Relaxed structures: I4/mcm W5Si3(101) on Pnna BiTaO4(010)

1 cell of W5Si3(101) on 2 of BiTaO4(010), with [11-1] along [101]; the film is strained by +4.5% and +3.4% in the plane and −2.7% along its normal. The learned potential PET-MAD placed the film on the substrate, for up to three pairs of terminations. DFT then relaxed up to 6 Å on each side of the interface, with the rest of the substrate held and the rest of the film rigid, and the same atoms of each slab alone.

The interface (16 Bi, 64 O, 18 Si, 16 Ta and 30 W atoms), relaxed in r2SCAN+rVV10:
144
Lattice="4.963 5.6338 0 -4.963 5.6338 0 0 0 50.4" pbc="T T F"
Bi -1.386 4.12 7.385
Bi 3.577 4.12 7.385
O -0.611 2.3 7.969
O -0.611 7.934 7.969
O 0.301 4.998 8.111
O 0.301 10.632 8.111
O -2.386 3.676 9.193
O 2.577 3.676 9.193
O -2.518 6.33 9.217
O 2.445 6.33 9.217
Ta -1.252 1.939 9.769
Ta -1.252 7.573 9.769
Ta -3.829 4.866 9.853
Ta 1.134 4.866 9.853
O -0.023 0.692 10.532
O 0.056 3.455 10.484
O -0.023 6.326 10.532
O 0.056 9.089 10.484
O -2.091 7.977 11.537
O 2.872 7.977 11.537
O -2.942 5.131 11.637
O 2.021 5.131 11.637
Bi -1.36 4.225 12.733
Bi 3.603 4.225 12.733
Bi -3.603 7.042 12.733
Bi 1.36 7.042 12.733
O 2.043 3.309 13.877
O -2.043 6.126 13.877
O 2.92 6.126 13.877
O 2.043 8.943 13.877
O 0.035 2.023 15.027
O -0.035 4.84 15.027
O 0.035 7.657 15.027
O -0.035 10.474 15.027
Ta 1.241 3.582 15.672
Ta -1.241 6.398 15.672
Ta 3.722 6.398 15.672
Ta 1.241 9.215 15.672
O -2.446 4.84 16.317
O 2.517 4.84 16.317
O -2.517 7.657 16.317
O 2.446 7.657 16.317
O 0.438 3.309 17.468
O -0.438 6.126 17.468
O 4.525 6.126 17.468
O 0.438 8.943 17.468
Bi 1.121 1.409 18.611
Bi -1.121 4.225 18.611
Bi 1.121 7.042 18.611
Bi -1.121 9.859 18.611
O -0.438 2.325 19.755
O -4.525 5.142 19.755
O 0.438 5.142 19.755
O -0.438 7.959 19.755
O -2.446 3.611 20.905
O 2.517 3.611 20.905
O -2.517 6.427 20.905
O 2.446 6.427 20.905
Ta -1.241 2.052 21.55
Ta -3.722 4.869 21.55
Ta 1.241 4.869 21.55
Ta -1.241 7.686 21.55
O 0.035 0.793 22.195
O -0.035 3.611 22.195
O 0.035 6.427 22.195
O -0.035 9.244 22.195
O -2.043 2.325 23.346
O -2.92 5.142 23.346
O 2.043 5.142 23.346
O -2.043 7.959 23.346
Bi -1.36 4.225 24.489
Bi 3.603 4.225 24.489
Bi -3.603 7.042 24.489
Bi 1.36 7.042 24.489
O 2.963 6.13 25.518
O 2.033 8.946 25.615
O 2.031 3.356 25.676
O -2.025 6.151 25.664
O -0.066 2.265 26.625
O 0.122 10.608 26.664
O -0.129 7.835 26.763
O 0.003 4.955 27.034
Ta 3.899 6.423 27.231
Ta 1.33 3.585 27.487
Ta -1.154 6.407 27.467
Ta 1.25 9.136 27.496
O 2.62 4.827 27.889
O 2.439 7.631 27.87
O -2.763 7.555 28.052
O -2.522 4.919 28.151
O -0.375 0.705 29.024
O 0.446 8.971 29.236
O -0.699 6.686 29.335
O 0.607 3.515 29.572
Bi -3.362 6.253 29.787
Bi 2.384 6.339 30.102
W -0.001 7.888 30.818
W 0.483 3.488 31.389
W -1.994 2.68 32.093
Si -2.201 7.993 32.076
Si 1.01 9.972 32.07
W 3.453 4.949 32.339
Si 0.948 5.892 32.484
W -1.56 5.358 32.567
W 0.568 1.119 33.019
W 0.031 8.091 33.67
Si -0.532 3.229 34.078
W 2.693 6.85 34.207
W 1.996 3.796 34.274
Si -2.194 6.915 34.362
W -3.01 4.227 34.546
Si -0.535 10.408 34.706
W 0.022 5.503 35.055
W 0.515 1.284 35.76
Si 1.084 7.707 36.132
W -1.425 8.27 36.389
Si -2.212 5.672 36.467
W 2.763 5.671 36.468
W -1.459 3.069 36.576
Si 1.081 3.592 36.801
W 0.532 10.046 37.221
W 0.024 5.759 37.846
Si -0.525 0.945 38.261
W -2.943 7.085 38.521
Si -2.203 4.466 38.574
W 2.76 4.469 38.608
W 2.012 7.506 38.705
Si -0.508 8.046 38.96
W 0.041 3.253 39.345
W 0.558 10.218 40.003
Si 1.068 5.437 40.369
W -1.44 5.908 40.516
Si -2.226 3.243 40.692
W 2.798 3.29 40.794
W 3.496 6.343 40.805
Si 1.075 1.253 41.096
W 0.497 7.729 41.551
W -0.049 3.467 41.967
W -2.758 4.83 42.489
Si -0.426 9.93 42.576
W 2.117 5.189 42.678
W -2.115 7.548 42.809
Si 2.783 7.777 42.91
Si -0.383 5.752 43.031

The strained slab of I4/mcm W5Si3(101) alone (18 Si and 30 W atoms), relaxed in r2SCAN+rVV10:
48
Lattice="4.963 5.6338 0 -4.963 5.6338 0 0 0 25.6" pbc="T T F"
W -0.017 8.181 6.982
Si -3.678 4.662 7.484
Si -2.424 8.028 7.503
Si 1.374 6.22 7.643
W -2.087 2.748 7.842
W 0.542 3.836 7.853
W 3.598 4.806 7.953
W -1.247 5.74 8.042
W 0.587 1.14 8.678
W 0.112 8.133 9.411
Si -0.552 3.109 9.889
W 2.14 3.759 9.928
W 2.714 6.829 9.886
Si -2.155 6.872 10.005
W -2.874 4.278 10.111
Si -0.44 10.462 10.339
W 0.091 5.523 10.594
W 0.573 1.244 11.464
Si 1.168 7.641 11.83
Si -2.15 5.619 12.132
W 2.825 5.618 12.132
W -1.343 8.184 12.058
W -1.398 3.017 12.24
Si 1.143 3.54 12.465
W 0.593 9.994 12.885
W 0.085 5.706 13.51
Si -0.464 0.892 13.925
Si -2.141 4.413 14.238
W -2.881 7.032 14.185
W 2.822 4.416 14.272
W 2.073 7.453 14.369
Si -0.446 7.994 14.624
W 0.102 3.2 15.009
W 0.62 10.165 15.667
Si 1.129 5.384 16.033
W -1.378 5.855 16.18
Si -2.165 3.19 16.357
W 3.558 6.29 16.469
W -2.103 8.871 16.458
Si -3.827 6.834 16.759
W 0.559 7.676 17.215
W 0.013 3.414 17.631
W -2.697 4.777 18.153
Si -0.364 9.877 18.24
W 2.178 5.137 18.342
W -2.054 7.495 18.473
Si 2.844 7.724 18.574
Si -0.321 5.699 18.695

The interface (16 Bi, 64 O, 18 Si, 16 Ta and 30 W atoms), relaxed in r2SCAN+rVV10:
144
Lattice="4.963 5.6338 0 -4.963 5.6338 0 0 0 50.4" pbc="T T F"
Bi -1.386 4.12 7.452
Bi 3.577 4.12 7.452
O -0.611 2.3 8.037
O -0.611 7.934 8.037
O 0.301 4.998 8.178
O 0.301 10.632 8.178
O -2.386 3.676 9.261
O 2.577 3.676 9.261
O -2.518 6.33 9.284
O 2.445 6.33 9.284
Ta -1.252 1.939 9.837
Ta -1.252 7.573 9.837
Ta -3.829 4.866 9.921
Ta 1.134 4.866 9.921
O -0.023 0.692 10.6
O 0.056 3.455 10.552
O -0.023 6.326 10.6
O 0.056 9.089 10.552
O -2.091 7.977 11.604
O 2.872 7.977 11.604
O -2.942 5.131 11.705
O 2.021 5.131 11.705
Bi -1.36 4.225 12.801
Bi 3.603 4.225 12.801
Bi -3.603 7.042 12.801
Bi 1.36 7.042 12.801
O 2.043 3.309 13.945
O -2.043 6.126 13.945
O 2.92 6.126 13.945
O 2.043 8.943 13.945
O 0.035 2.023 15.095
O -0.035 4.84 15.095
O 0.035 7.657 15.095
O -0.035 10.474 15.095
Ta 1.241 3.582 15.74
Ta -1.241 6.398 15.74
Ta 3.722 6.398 15.74
Ta 1.241 9.215 15.74
O -2.446 4.84 16.385
O 2.517 4.84 16.385
O -2.517 7.657 16.385
O 2.446 7.657 16.385
O 0.438 3.309 17.536
O -0.438 6.126 17.536
O 4.525 6.126 17.536
O 0.438 8.943 17.536
Bi 1.121 1.409 18.679
Bi -1.121 4.225 18.679
Bi 1.121 7.042 18.679
Bi -1.121 9.859 18.679
O -0.438 2.325 19.822
O -4.525 5.142 19.822
O 0.438 5.142 19.822
O -0.438 7.959 19.822
O -2.446 3.611 20.973
O 2.517 3.611 20.973
O -2.517 6.427 20.973
O 2.446 6.427 20.973
Ta -1.241 2.052 21.618
Ta -3.722 4.869 21.618
Ta 1.241 4.869 21.618
Ta -1.241 7.686 21.618
O 0.035 0.793 22.263
O -0.035 3.611 22.263
O 0.035 6.427 22.263
O -0.035 9.244 22.263
O -2.043 2.325 23.414
O -2.92 5.142 23.414
O 2.043 5.142 23.414
O -2.043 7.959 23.414
Bi -1.36 4.225 24.557
Bi 3.603 4.225 24.557
Bi -3.603 7.042 24.557
Bi 1.36 7.042 24.557
O -1.95 6.176 25.613
O 1.989 8.999 25.648
O 2.023 3.313 25.698
O 2.97 6.166 25.67
O -0.154 7.98 26.74
O 0.231 5.07 26.776
O 0.134 10.783 26.863
O -0.137 2.257 26.954
Ta -1.023 6.384 27.35
Ta 3.696 6.429 27.474
Ta 1.179 9.279 27.48
Ta 1.334 3.549 27.564
O -2.265 4.82 27.91
O 2.215 7.589 27.942
O -2.566 7.582 28.025
O 2.63 4.81 28.055
O -0.437 6.368 29.229
O 0.57 9.438 29.325
O 0.42 3.521 29.367
O -0.655 0.863 29.467
Bi -3.163 6.013 29.697
Bi 2.022 7.576 30.333
W 0.312 3.434 31.22
Si 4.321 6.198 31.155
W -0.541 6.522 31.164
Si -2.188 8.412 31.262
W 0.147 9.436 31.621
Si -2.174 4.315 31.799
W 2.154 5.107 32.206
W -3.387 6.546 32.802
Si 1.068 7.29 33.212
W -1.298 2.162 33.288
W -0.589 5.324 33.447
Si 4.398 5.257 33.505
W -1.374 8.257 33.691
Si 1.067 3.189 33.823
W -3.296 3.932 34.188
W 2.133 5.289 34.935
Si -2.262 6.129 35.278
W 0.207 1.026 35.504
W -0.594 4.069 35.586
Si -0.571 9.686 35.631
W 0.209 7.065 35.73
Si 2.736 7.609 35.903
W 2.154 2.774 36.362
W -3.317 4.12 36.988
Si 1.097 4.94 37.402
W 3.644 5.461 37.633
W -0.586 2.861 37.743
Si -0.571 8.493 37.74
W -1.319 5.894 37.849
Si -3.883 6.422 38.058
W 1.658 7.23 38.461
W 2.151 2.905 39.147
Si -2.285 3.728 39.512
W 0.148 9.904 39.714
Si -0.567 7.28 39.853
W -0.556 1.653 39.96
W 0.113 4.723 39.993
Si 2.713 5.253 40.024
W -2.83 6.045 40.548
W 1.667 7.364 41.197
W -1.466 8.682 41.696
W -1.388 3.784 41.938
Si 0.881 2.388 42.043
W 4.376 5.8 42.008
W 1.603 4.814 42.209
Si -0.46 6.283 42.252
Si 0.962 9.46 42.431
W -2.824 5.985 42.973

The strained slab of I4/mcm W5Si3(101) alone (18 Si and 30 W atoms), relaxed in r2SCAN+rVV10:
48
Lattice="4.963 5.6338 0 -4.963 5.6338 0 0 0 25.6" pbc="T T F"
Si -2.341 8.376 6.867
Si -0.536 0.766 7.005
W -0.487 6.724 7.058
W 0.164 3.297 7.253
Si -2.305 4.115 7.334
W 0.06 9.327 7.457
W 2.358 5.044 7.979
W -3.183 6.398 8.437
Si 1.184 7.211 8.799
W -0.588 5.218 9.023
W -1.269 2.174 9.133
Si 4.505 5.295 9.23
W -1.293 8.217 9.42
Si 1.177 3.101 9.57
W -3.265 3.837 9.881
W 2.185 5.264 10.637
Si -2.187 6.074 10.945
W 0.311 0.993 11.231
W -0.515 4.06 11.295
Si -0.506 9.661 11.35
W 0.265 7.035 11.428
Si 2.805 7.579 11.661
W 2.223 2.749 12.085
W -3.247 4.095 12.71
Si 1.166 4.915 13.125
W 3.713 5.436 13.356
W -0.516 2.837 13.466
Si -0.502 8.468 13.462
W -1.25 5.87 13.571
Si -3.814 6.398 13.781
W 1.727 7.205 14.184
W 2.22 2.881 14.869
Si -2.216 3.704 15.234
W 0.217 9.88 15.437
Si -0.497 7.255 15.576
W -0.487 1.629 15.683
W 0.182 4.699 15.716
Si 2.782 5.229 15.747
W -2.761 6.02 16.271
W 1.736 7.34 16.92
W -1.396 8.658 17.419
W -1.319 3.76 17.66
W 4.445 5.776 17.731
Si 0.951 2.363 17.766
W 1.672 4.789 17.931
Si -0.391 6.259 17.975
Si 1.031 9.436 18.153
W -2.755 5.96 18.696

The interface (16 Bi, 64 O, 18 Si, 16 Ta and 30 W atoms), relaxed in r2SCAN+rVV10:
144
Lattice="4.963 5.6338 0 -4.963 5.6338 0 0 0 50.4" pbc="T T F"
Bi -1.386 4.12 7.612
Bi 3.577 4.12 7.612
O -0.611 2.3 8.196
O -0.611 7.934 8.196
O 0.301 4.998 8.338
O 0.301 10.632 8.338
O -2.386 3.676 9.421
O 2.577 3.676 9.421
O -2.518 6.33 9.444
O 2.445 6.33 9.444
Ta -1.252 1.939 9.997
Ta -1.252 7.573 9.997
Ta -3.829 4.866 10.081
Ta 1.134 4.866 10.081
O 0.056 3.455 10.712
O 0.056 9.089 10.712
O -0.023 0.692 10.76
O -0.023 6.326 10.76
O -2.091 7.977 11.764
O 2.872 7.977 11.764
O -2.942 5.131 11.864
O 2.021 5.131 11.864
Bi -1.36 4.225 12.961
Bi 3.603 4.225 12.961
Bi -3.603 7.042 12.961
Bi 1.36 7.042 12.961
O 2.043 3.309 14.104
O -2.043 6.126 14.104
O 2.92 6.126 14.104
O 2.043 8.943 14.104
O 0.035 2.023 15.255
O -0.035 4.84 15.255
O 0.035 7.657 15.255
O -0.035 10.474 15.255
Ta 1.241 3.582 15.9
Ta -1.241 6.398 15.9
Ta 3.722 6.398 15.9
Ta 1.241 9.215 15.9
O -2.446 4.84 16.545
O 2.517 4.84 16.545
O -2.517 7.657 16.545
O 2.446 7.657 16.545
O 0.438 3.309 17.696
O -0.438 6.126 17.696
O 4.525 6.126 17.696
O 0.438 8.943 17.696
Bi 1.121 1.409 18.839
Bi -1.121 4.225 18.839
Bi 1.121 7.042 18.839
Bi -1.121 9.859 18.839
O -0.438 2.325 19.982
O -4.525 5.142 19.982
O 0.438 5.142 19.982
O -0.438 7.959 19.982
O -2.446 3.611 21.133
O 2.517 3.611 21.133
O -2.517 6.427 21.133
O 2.446 6.427 21.133
Ta -1.241 2.052 21.778
Ta -3.722 4.869 21.778
Ta 1.241 4.869 21.778
Ta -1.241 7.686 21.778
O 0.035 0.793 22.423
O -0.035 3.611 22.423
O 0.035 6.427 22.423
O -0.035 9.244 22.423
O -2.043 2.325 23.573
O -2.92 5.142 23.573
O 2.043 5.142 23.573
O -2.043 7.959 23.573
Bi -1.36 4.225 24.717
Bi 3.603 4.225 24.717
Bi -3.603 7.042 24.717
Bi 1.36 7.042 24.717
O -1.826 6.295 25.711
O 1.879 3.378 25.841
O 3.002 6.154 25.827
O 1.952 8.994 25.764
O -0.307 4.572 27.079
O -0.348 10.106 27.114
O 0.231 1.679 27.239
O 0.272 7.401 27.184
Ta -1.241 6.301 27.622
Ta 1.26 9.125 27.606
Ta 1.139 3.47 27.703
Ta 3.662 6.189 27.677
O -2.834 5.167 27.789
O 2.687 7.742 28.086
O -2.259 7.861 28.142
O 2.14 4.988 28.21
O 1.193 9.241 29.544
O 0.389 3.19 29.638
O -0.976 5.88 29.587
O 4.157 5.857 29.704
Bi -3.667 6.693 29.832
Bi 1.459 6.493 30.297
W -3.25 4.076 31.278
Si -1.062 5.58 31.3
W 4.313 5.169 31.631
W -0.018 3.201 31.731
Si 2.539 3.382 31.756
W -0.152 8.011 32.267
Si 2.545 7.687 32.434
W -3.109 6.631 32.696
W 1.194 5.212 33.032
Si 0.787 10.124 33.772
W -1.638 4.015 33.946
W 4.108 6.503 33.862
Si -0.892 6.443 33.971
W -1.675 9.221 34.215
Si 0.779 2.997 34.303
W 1.322 7.835 34.771
W -3.127 6.495 35.429
Si 2.409 5.666 35.706
W -0.072 5.134 36.024
W -0.895 2.093 36.081
Si -0.901 7.715 36.108
W -0.133 10.386 36.255
Si -2.568 4.197 36.44
W 1.845 3.377 36.861
W 1.337 7.664 37.486
Si 0.788 1.21 37.9
W -1.628 6.323 38.131
Si -0.891 8.961 38.217
W -0.872 3.322 38.256
W 3.309 5.923 38.349
Si 0.782 5.407 38.655
W -3.616 4.552 38.99
W 1.862 3.245 39.616
Si 2.37 8.012 40.005
W -0.167 7.516 40.178
Si -0.902 10.173 40.335
W -0.147 1.436 40.481
W -0.894 4.472 40.486
Si -2.583 6.521 40.519
W 1.825 5.738 41.197
W -3.7 4.35 41.723
W -1.667 8.667 42.139
W -1.575 2.505 42.371
Si 0.74 3.719 42.405
W -1.156 5.865 42.544
Si 0.755 7.627 42.641
Si 4.011 5.57 42.672
W -3.654 6.855 42.777

The strained slab of I4/mcm W5Si3(101) alone (18 Si and 30 W atoms), relaxed in r2SCAN+rVV10:
48
Lattice="4.963 5.6338 0 -4.963 5.6338 0 0 0 25.6" pbc="T T F"
Si 2.277 3.464 7.261
W -3.115 4.258 7.255
Si -0.892 5.479 7.265
W 4.271 5.071 7.392
W -0.293 2.881 7.635
Si 2.256 7.432 7.63
W -0.349 8.049 7.825
W -3.074 6.714 8.232
W 1.262 5.349 8.851
W 3.965 6.624 9.405
W -1.748 4.007 9.499
Si 0.666 10.241 9.452
Si -0.934 6.503 9.638
W -1.719 9.193 9.793
Si 0.736 3.049 9.97
W 1.284 7.896 10.319
W -3.21 6.523 11.007
Si 2.355 5.703 11.315
W -0.105 5.162 11.647
W -0.958 2.116 11.697
Si -0.944 7.748 11.741
W -0.234 10.421 11.873
Si -2.635 4.216 12.064
W 1.778 3.395 12.484
W 1.27 7.683 13.11
Si 0.721 1.229 13.524
W -1.695 6.342 13.755
Si -0.958 8.98 13.841
W -0.939 3.341 13.88
W 3.243 5.942 13.973
Si 0.716 5.426 14.279
W -3.682 4.571 14.614
W 1.795 3.264 15.24
Si 2.303 8.031 15.629
W -0.234 7.535 15.802
Si 3.994 4.558 15.959
W -0.214 1.455 16.105
W -0.96 4.491 16.11
Si -2.65 6.54 16.143
W 1.758 5.757 16.821
W -3.767 4.369 17.347
W -1.733 8.686 17.762
W -1.641 2.524 17.994
Si 0.673 3.738 18.029
W -1.223 5.884 18.168
Si 3.945 5.588 18.296
Si 0.688 7.646 18.265
W -3.721 6.873 18.401
